Relaxed point defects in V5B6 (Pmma)

Each is one defect in a periodic cell, named by the atoms that it adds and removes. Nearby atoms may have rearranged, and its site needn't be the most stable one. Unless it was free, the lattice is the bulk crystal's, which may come from another functional.

Cu in place of one V atom (B96CuV79), relaxed in r2SCAN:
176
Lattice="5.9265 -6.056 0 0 -12.112 0 0 -24.224 -21.1644" pbc="T T T"
B 3.704 -39.361 -20.732
B 0.742 -36.335 -20.729
B 3.707 -36.337 -20.732
B 0.742 -33.308 -20.729
B 3.707 -33.306 -20.732
B 0.742 -30.276 -20.731
B 3.704 -30.281 -20.732
B 0.742 -27.255 -20.731
V 5.187 -37.851 -19.873
V 2.233 -34.821 -19.89
V 5.182 -34.822 -19.864
V 2.224 -31.795 -19.872
V 5.187 -31.792 -19.873
V 2.229 -28.766 -19.864
V 5.178 -28.766 -19.889
V 2.223 -25.736 -19.872
B 3.702 -36.332 -19.004
B 0.742 -33.299 -19.003
B 3.702 -33.311 -19.004
B 0.742 -30.281 -19.004
B 3.709 -30.277 -19.003
B 3.709 -27.254 -19.003
B 0.742 -27.25 -19.004
B 0.742 -24.231 -19.003
B 5.185 -36.334 -18.07
B 2.226 -33.292 -18.077
B 5.185 -33.308 -18.071
B 2.226 -30.279 -18.071
B 5.185 -30.295 -18.077
B 2.226 -27.252 -18.071
B 5.185 -27.236 -18.078
B 2.226 -24.239 -18.078
V 3.698 -34.821 -17.395
V 0.742 -31.797 -17.4
V 3.705 -31.793 -17.406
V 0.742 -28.765 -17.402
V 3.712 -28.765 -17.395
V 0.742 -25.734 -17.4
V 3.705 -25.737 -17.407
Cu 0.742 -22.709 -17.394
V 5.188 -33.309 -15.759
V 2.223 -30.277 -15.759
V 5.18 -30.288 -15.76
V 2.223 -27.253 -15.759
V 5.18 -27.242 -15.76
V 2.232 -24.232 -15.76
V 5.188 -24.221 -15.76
V 2.232 -21.186 -15.759
B 3.706 -31.793 -15.09
B 0.742 -28.765 -15.086
B 3.707 -28.765 -15.088
B 0.742 -25.737 -15.089
B 3.706 -25.737 -15.09
B 3.704 -22.709 -15.088
B 0.742 -19.681 -15.089
B 0.742 -22.709 -15.043
B 5.187 -31.79 -14.081
B 2.226 -28.765 -14.078
B 5.192 -28.765 -14.078
B 2.224 -25.734 -14.081
B 5.187 -25.741 -14.081
B 2.219 -22.709 -14.078
B 5.185 -22.709 -14.078
B 2.224 -19.684 -14.081
V 3.71 -30.277 -13.408
V 0.742 -27.251 -13.407
V 3.709 -27.253 -13.407
V 0.742 -24.221 -13.396
V 3.702 -24.222 -13.407
V 0.742 -21.197 -13.396
V 3.702 -21.197 -13.407
V 0.742 -18.167 -13.407
V 5.187 -28.765 -11.759
V 2.224 -25.737 -11.763
V 5.188 -25.738 -11.763
V 2.224 -22.709 -11.759
V 5.187 -22.709 -11.762
V 2.224 -19.682 -11.763
V 5.188 -19.681 -11.763
V 2.224 -16.653 -11.762
B 3.706 -27.251 -11.085
B 0.742 -24.224 -11.081
B 3.706 -24.223 -11.085
B 0.742 -21.194 -11.081
B 3.706 -21.195 -11.085
B 0.742 -18.168 -11.084
B 3.706 -18.167 -11.085
B 0.742 -15.139 -11.084
B 5.187 -27.251 -10.079
B 2.224 -24.223 -10.079
B 5.188 -24.224 -10.079
B 2.224 -21.195 -10.079
B 5.187 -21.195 -10.079
B 2.224 -18.168 -10.079
B 5.187 -18.167 -10.079
B 2.224 -15.139 -10.079
V 3.706 -25.737 -9.4
V 0.742 -22.709 -9.398
V 3.706 -22.709 -9.4
V 0.742 -19.682 -9.399
V 3.706 -19.681 -9.401
V 0.742 -16.653 -9.4
V 3.705 -16.653 -9.4
V 0.742 -13.624 -9.399
V 5.187 -24.223 -7.76
V 2.224 -21.195 -7.759
V 5.187 -21.195 -7.76
V 2.224 -18.167 -7.76
V 5.187 -18.167 -7.759
V 2.224 -15.139 -7.76
V 5.187 -15.139 -7.759
V 2.224 -12.111 -7.759
B 3.705 -22.709 -7.087
B 0.742 -19.681 -7.087
B 3.706 -19.681 -7.088
B 0.742 -16.653 -7.088
B 3.706 -16.653 -7.087
B 0.742 -13.626 -7.087
B 3.706 -13.625 -7.088
B 0.742 -10.597 -7.086
B 5.187 -22.709 -6.077
B 2.224 -19.681 -6.077
B 5.187 -19.682 -6.077
B 2.224 -16.653 -6.077
B 5.187 -16.653 -6.076
B 2.224 -13.626 -6.076
B 5.187 -13.625 -6.077
B 2.224 -10.597 -6.076
V 3.705 -21.195 -5.402
V 0.742 -18.166 -5.403
V 3.706 -18.167 -5.402
V 0.742 -15.141 -5.403
V 3.706 -15.139 -5.402
V 0.742 -12.112 -5.403
V 3.705 -12.111 -5.402
V 0.742 -9.082 -5.403
V 5.187 -19.681 -3.759
V 2.223 -16.653 -3.76
V 5.187 -16.653 -3.756
V 2.224 -13.625 -3.759
V 5.187 -13.625 -3.759
V 2.224 -10.597 -3.756
V 5.188 -10.597 -3.76
V 2.224 -7.569 -3.759
B 3.705 -18.167 -3.095
B 0.742 -15.139 -3.096
B 3.705 -15.139 -3.095
B 0.742 -12.111 -3.096
B 3.706 -12.111 -3.095
B 0.742 -9.083 -3.096
B 3.706 -9.083 -3.095
B 0.742 -6.055 -3.096
B 5.188 -18.169 -2.159
B 2.224 -15.141 -2.158
B 5.188 -15.137 -2.159
B 2.223 -12.113 -2.159
B 5.187 -12.11 -2.158
B 2.223 -9.081 -2.159
B 5.187 -9.085 -2.158
B 2.224 -6.054 -2.158
V 3.713 -16.653 -1.284
V 0.742 -13.628 -1.295
V 3.705 -13.625 -1.296
V 0.742 -10.597 -1.288
V 3.698 -10.597 -1.285
V 0.742 -7.566 -1.295
V 3.705 -7.569 -1.296
V 0.742 -4.541 -1.295
B 5.189 -15.134 -0.433
B 2.222 -12.117 -0.433
B 5.187 -12.111 -0.431
B 2.222 -9.078 -0.433
B 5.187 -9.084 -0.431
B 2.224 -6.055 -0.431
B 5.189 -6.061 -0.433
B 2.224 -3.028 -0.431

Cu in place of one B atom (B95CuV80), relaxed in r2SCAN:
176
Lattice="5.9265 -6.056 0 0 -12.112 0 0 -24.224 -21.1644" pbc="T T T"
B 3.704 -39.364 -20.732
Cu 0.741 -36.336 -20.732
B 3.729 -36.336 -20.726
B 0.741 -33.343 -20.732
B 3.704 -33.308 -20.732
B 0.741 -30.28 -20.729
B 3.679 -30.28 -20.726
B 0.741 -27.217 -20.732
V 5.191 -37.858 -19.866
V 5.191 -34.814 -19.866
V 2.217 -31.802 -19.866
V 2.217 -28.758 -19.866
V 2.293 -34.773 -19.821
V 5.115 -31.843 -19.821
V 5.115 -28.717 -19.821
V 2.293 -25.787 -19.821
B 3.713 -36.336 -18.994
B 0.741 -33.319 -18.999
B 3.704 -33.308 -18.987
B 0.741 -30.28 -19.001
B 3.695 -30.28 -18.994
B 3.704 -27.252 -18.987
B 0.741 -27.241 -18.999
B 0.741 -24.224 -18.86
B 5.188 -36.336 -18.058
B 2.221 -33.309 -18.054
B 5.187 -33.307 -18.054
B 2.22 -30.28 -18.058
B 2.221 -27.251 -18.054
B 5.187 -27.253 -18.054
B 5.17 -30.28 -18.034
B 2.238 -24.224 -18.034
V 3.71 -34.821 -17.385
V 0.741 -31.792 -17.396
V 3.698 -31.796 -17.385
V 0.741 -28.768 -17.396
V 3.698 -28.765 -17.385
V 0.741 -25.748 -17.37
V 3.71 -25.74 -17.385
V 0.741 -22.7 -17.37
V 5.185 -33.308 -15.746
V 2.22 -30.28 -15.747
V 5.181 -30.28 -15.739
V 2.223 -27.252 -15.746
V 5.185 -27.252 -15.746
V 2.228 -24.224 -15.739
V 5.189 -24.224 -15.747
V 2.223 -21.196 -15.746
B 3.703 -31.795 -15.072
B 0.741 -28.766 -15.077
B 3.703 -28.765 -15.072
B 0.741 -25.738 -15.067
B 3.705 -25.739 -15.072
B 0.741 -22.71 -15.067
B 3.705 -22.709 -15.072
B 0.741 -19.682 -15.077
B 5.185 -31.795 -14.063
B 2.222 -28.766 -14.066
B 5.185 -28.765 -14.063
B 2.223 -25.739 -14.063
B 5.186 -25.738 -14.066
B 2.223 -22.709 -14.063
B 5.186 -22.71 -14.066
B 2.222 -19.682 -14.066
V 3.703 -30.28 -13.395
V 0.741 -27.253 -13.395
V 3.704 -27.252 -13.394
V 0.741 -24.224 -13.394
V 3.705 -24.224 -13.395
V 0.741 -21.195 -13.395
V 3.704 -21.196 -13.394
V 0.741 -18.168 -13.396
V 5.185 -28.766 -11.758
V 2.223 -25.738 -11.758
V 5.186 -25.738 -11.759
V 2.223 -22.71 -11.758
V 5.186 -22.71 -11.759
V 2.222 -19.682 -11.759
V 5.185 -19.682 -11.758
V 2.222 -16.654 -11.759
B 3.704 -27.252 -11.082
B 0.741 -24.224 -11.082
B 3.704 -24.224 -11.082
B 0.741 -21.196 -11.083
B 3.704 -21.196 -11.082
B 0.741 -18.168 -11.083
B 3.704 -18.168 -11.082
B 0.741 -15.14 -11.083
B 5.186 -27.252 -10.079
B 2.223 -24.224 -10.079
B 5.186 -24.224 -10.079
B 2.222 -21.196 -10.079
B 5.186 -21.196 -10.079
B 2.222 -18.168 -10.079
B 5.186 -18.168 -10.079
B 2.222 -15.14 -10.079
V 3.704 -25.738 -9.403
V 0.741 -22.71 -9.403
V 3.704 -22.71 -9.403
V 0.741 -19.682 -9.403
V 3.704 -19.682 -9.403
V 0.741 -16.654 -9.403
V 3.704 -16.654 -9.403
V 0.741 -13.626 -9.403
V 5.186 -24.224 -7.767
V 2.222 -21.196 -7.767
V 5.186 -21.196 -7.767
V 2.222 -18.168 -7.767
V 5.185 -18.168 -7.767
V 2.222 -15.14 -7.767
V 5.186 -15.14 -7.767
V 2.223 -12.112 -7.767
B 3.704 -22.71 -7.097
B 0.741 -19.682 -7.097
B 3.704 -19.683 -7.097
B 0.741 -16.654 -7.097
B 3.704 -16.654 -7.097
B 0.741 -13.626 -7.097
B 3.704 -13.627 -7.097
B 0.741 -10.598 -7.097
B 5.186 -22.71 -6.088
B 2.222 -19.682 -6.088
B 5.185 -19.682 -6.09
B 2.222 -16.654 -6.088
B 5.185 -16.654 -6.09
B 2.223 -13.626 -6.09
B 5.186 -13.626 -6.088
B 2.223 -10.598 -6.09
V 3.704 -21.196 -5.417
V 0.741 -18.168 -5.415
V 3.701 -18.168 -5.419
V 0.741 -15.141 -5.416
V 3.704 -15.14 -5.417
V 0.741 -12.112 -5.416
V 3.707 -12.112 -5.419
V 0.741 -9.083 -5.416
V 5.181 -19.685 -3.782
V 2.222 -16.655 -3.773
V 5.181 -16.651 -3.782
V 2.227 -13.629 -3.782
V 5.186 -13.625 -3.773
V 2.227 -10.595 -3.782
V 5.186 -10.599 -3.773
V 2.222 -7.569 -3.773
B 3.696 -18.168 -3.124
B 0.741 -15.144 -3.116
B 3.704 -15.14 -3.111
B 0.741 -12.112 -3.113
B 3.712 -12.112 -3.124
B 0.741 -9.08 -3.116
B 3.704 -9.084 -3.111
B 0.741 -6.056 -3.107
B 5.173 -18.168 -2.196
B 2.224 -15.14 -2.174
B 5.185 -15.14 -2.174
B 2.235 -12.112 -2.196
B 5.191 -12.112 -2.168
B 2.224 -9.084 -2.174
B 5.185 -9.084 -2.174
B 2.218 -6.056 -2.168
V 0.741 -13.673 -1.387
V 0.741 -10.551 -1.387
V 3.686 -16.649 -1.312
V 3.723 -13.631 -1.312
V 3.723 -10.593 -1.312
V 0.741 -7.577 -1.303
V 3.686 -7.575 -1.312
V 0.741 -4.535 -1.303
B 2.345 -12.112 -0.512
B 5.064 -6.056 -0.512
B 5.188 -15.153 -0.437
B 5.201 -12.112 -0.436
B 2.22 -9.097 -0.437
B 5.188 -9.071 -0.437
B 2.208 -6.056 -0.436
B 2.22 -3.015 -0.437
